Relaxed surfaces of Ag7Ga6Te13 (C2)

Miller indices refer to the conventional cell with roughly a = 13.8 Å, b = 6.3 Å, c = 18.3 Å, beta = 93.0°. A slab's termination, or an adsorbate's site, needn't be the most stable one. Unless it was free, the lattice is the bulk crystal's, which may come from another functional.

A (001) slab (Ag7Ga6Te13), relaxed in r2SCAN with the first 13 atoms held:
26
Lattice="6.3894 0 0 -3.1947 6.9332 0 0 0 31.5983" pbc="T T F"
Te 1.491 4.79 6.052
Te 4.682 2.081 6.985
Ga 0.366 6.697 7.312
Ga 3.17 4.047 7.899
Te -1.79 6.224 8.644
Ag -0.147 1.604 9.25
Te 1.754 3.504 10.059
Ag -0.025 5.55 10.673
Te 4.716 0.748 11.41
Ga 3.299 2.787 12.12
Te -1.568 4.817 12.844
Ag 6.351 0 13.463
Te 1.627 2.117 14.081
Ga 0.103 4.144 14.803
Te 1.516 6.188 15.514
Ag 3.163 1.388 16.269
Te -1.442 3.435 16.864
Ag 3.169 5.45 17.603
Te 1.513 0.741 18.393
Ga -0.033 2.803 19
Te 1.421 4.928 19.705
Ga 3.082 0.078 20.436
Te 4.621 2.225 20.932
Ag 3.536 4.846 21.426
Ag 0.07 0.787 22.148
Te -1.006 6.319 22.778

A (001) slab with CO2H added as an adsorbate (Ag7CGa6HO2Te13), relaxed in r2SCAN with the first 13 atoms held:
30
Lattice="6.3894 0 0 -3.1947 6.9332 0 0 0 31.5983" pbc="T T F"
Te -0.984 6.335 6.323
Ag 0.1 0.815 6.949
Ag 3.555 4.864 7.676
Te 4.648 2.247 8.166
Ga 3.111 0.1 8.661
Te 1.445 4.95 9.404
Ga -0.012 2.827 10.108
Te 1.541 0.758 10.703
Ag 3.197 5.475 11.511
Te -1.441 3.429 12.232
Ag 3.17 1.383 12.846
Te 1.522 6.185 13.583
Ga 0.105 4.146 14.293
Te 1.623 2.106 15.012
Ag 3.142 6.932 15.637
Te -1.58 4.804 16.244
Ga 3.272 2.781 16.993
Te 4.73 0.748 17.713
Ag 0.033 5.506 18.366
Te 1.755 3.457 19.037
Ag 0 1.413 19.819
Te -1.607 6.152 20.46
Ga 3.207 4.099 21.198
Te 4.743 2.062 21.904
Ga 0.131 6.797 22.416
Te 1.613 4.768 23.1
O 1.274 1.126 23.916
C 2.222 0.178 24.093
H 0.792 1.226 24.758
O -0.806 6.538 25.136

A (001) slab with CO2H added as an adsorbate (Ag7CGa6HO2Te13), relaxed in r2SCAN with the first 13 atoms held:
30
Lattice="6.3894 0 0 -3.1947 6.9332 0 0 0 31.5983" pbc="T T F"
Te -0.984 6.335 6.323
Ag 0.1 0.815 6.949
Ag 3.555 4.864 7.676
Te 4.648 2.247 8.166
Ga 3.111 0.1 8.661
Te 1.445 4.95 9.404
Ga -0.012 2.827 10.108
Te 1.541 0.758 10.703
Ag 3.197 5.475 11.511
Te -1.441 3.429 12.232
Ag 3.17 1.383 12.846
Te 1.522 6.185 13.583
Ga 0.105 4.146 14.293
Te 1.621 2.104 15.011
Ag 3.147 6.924 15.639
Te -1.572 4.802 16.252
Ga 3.27 2.781 16.992
Te 4.724 0.746 17.707
Ag 0.023 5.51 18.397
Te 1.759 3.463 19.041
Ag -0.021 1.44 19.814
Te -1.642 6.168 20.466
Ga 3.211 4.095 21.21
Te 4.753 2.066 21.934
Ga 0.092 6.805 22.402
Te 1.516 4.717 23.063
O 0.942 0.499 23.95
C 2.132 0.359 24.026
H 3.708 0.403 25.111
O 2.757 0.553 25.209

A (001) slab with CO2H added as an adsorbate (Ag7CGa6HO2Te13), relaxed in r2SCAN with the first 13 atoms held:
30
Lattice="6.3894 0 0 -3.1947 6.9332 0 0 0 31.5983" pbc="T T F"
Te -0.984 6.335 6.323
Ag 0.1 0.815 6.949
Ag 3.555 4.864 7.676
Te 4.648 2.247 8.166
Ga 3.111 0.1 8.661
Te 1.445 4.95 9.404
Ga -0.012 2.827 10.108
Te 1.541 0.758 10.703
Ag 3.197 5.475 11.511
Te -1.441 3.429 12.232
Ag 3.17 1.383 12.846
Te 1.522 6.185 13.583
Ga 0.105 4.146 14.293
Te 1.627 2.111 15.017
Ag 3.158 6.925 15.63
Te -1.568 4.801 16.249
Ga 3.27 2.789 17.007
Te 4.724 0.741 17.689
Ag 0.025 5.495 18.395
Te 1.796 3.494 19.073
Ag -0.055 1.518 19.783
Te -1.657 6.239 20.431
Ga 3.232 4.197 21.279
Te 4.779 2.144 21.943
Ga 0.13 6.879 22.328
Te 1.379 4.699 23.015
O 2.322 0.555 23.816
O -1.735 5.428 23.967
C -1.646 6.583 24.348
H 0.963 0.033 25.198

A (001) slab with CO2H added as an adsorbate (Ag7CGa6HO2Te13), relaxed in r2SCAN with the first 13 atoms held:
30
Lattice="6.3894 0 0 -3.1947 6.9332 0 0 0 31.5983" pbc="T T F"
Te -0.984 6.335 6.323
Ag 0.1 0.815 6.949
Ag 3.555 4.864 7.676
Te 4.648 2.247 8.166
Ga 3.111 0.1 8.661
Te 1.445 4.95 9.404
Ga -0.012 2.827 10.108
Te 1.541 0.758 10.703
Ag 3.197 5.475 11.511
Te -1.441 3.429 12.232
Ag 3.17 1.383 12.846
Te 1.522 6.185 13.583
Ga 0.105 4.146 14.293
Te 1.625 2.112 15.01
Ag 3.16 6.93 15.639
Te -1.558 4.804 16.245
Ga 3.203 2.832 17.041
Te 4.741 0.807 17.694
Ag 0.1 5.46 18.367
Te 1.981 3.662 19.17
Ag -0.046 1.87 19.673
Te -1.542 6.556 20.356
Te 5.022 2.416 22.067
Ga 3.84 4.81 22.066
Ga 3.488 0.302 22.153
Te 1.401 4.971 22.855
O 2.375 0.602 23.741
O -1.764 5.492 23.81
C -1.518 6.629 24.276
H -1.932 6.872 25.264

A (001) slab with CO2H added as an adsorbate (Ag7CGa6HO2Te13), relaxed in r2SCAN with the first 13 atoms held:
30
Lattice="6.3894 0 0 -3.1947 6.9332 0 0 0 31.5983" pbc="T T F"
Te -0.984 6.335 6.323
Ag 0.1 0.815 6.949
Ag 3.555 4.864 7.676
Te 4.648 2.247 8.166
Ga 3.111 0.1 8.661
Te 1.445 4.95 9.404
Ga -0.012 2.827 10.108
Te 1.541 0.758 10.703
Ag 3.197 5.475 11.511
Te -1.441 3.429 12.232
Ag 3.17 1.383 12.846
Te 1.522 6.185 13.583
Ga 0.105 4.146 14.293
Te 1.626 2.107 15.015
Ag 6.338 0 15.639
Te -1.571 4.81 16.246
Ga 3.28 2.786 16.996
Te 4.751 0.767 17.726
Ag 0.032 5.535 18.377
Te 1.751 3.478 19.028
Ag -0.022 1.474 19.878
Te -1.617 6.197 20.455
Ga 3.202 4.132 21.177
Te 4.741 2.157 21.964
Ga 0.167 6.857 22.357
Te 1.641 4.85 23.077
O 1.262 1.579 23.199
O -0.706 6.86 24.048
C 1.543 0.813 24.109
H 1.002 0.819 25.067
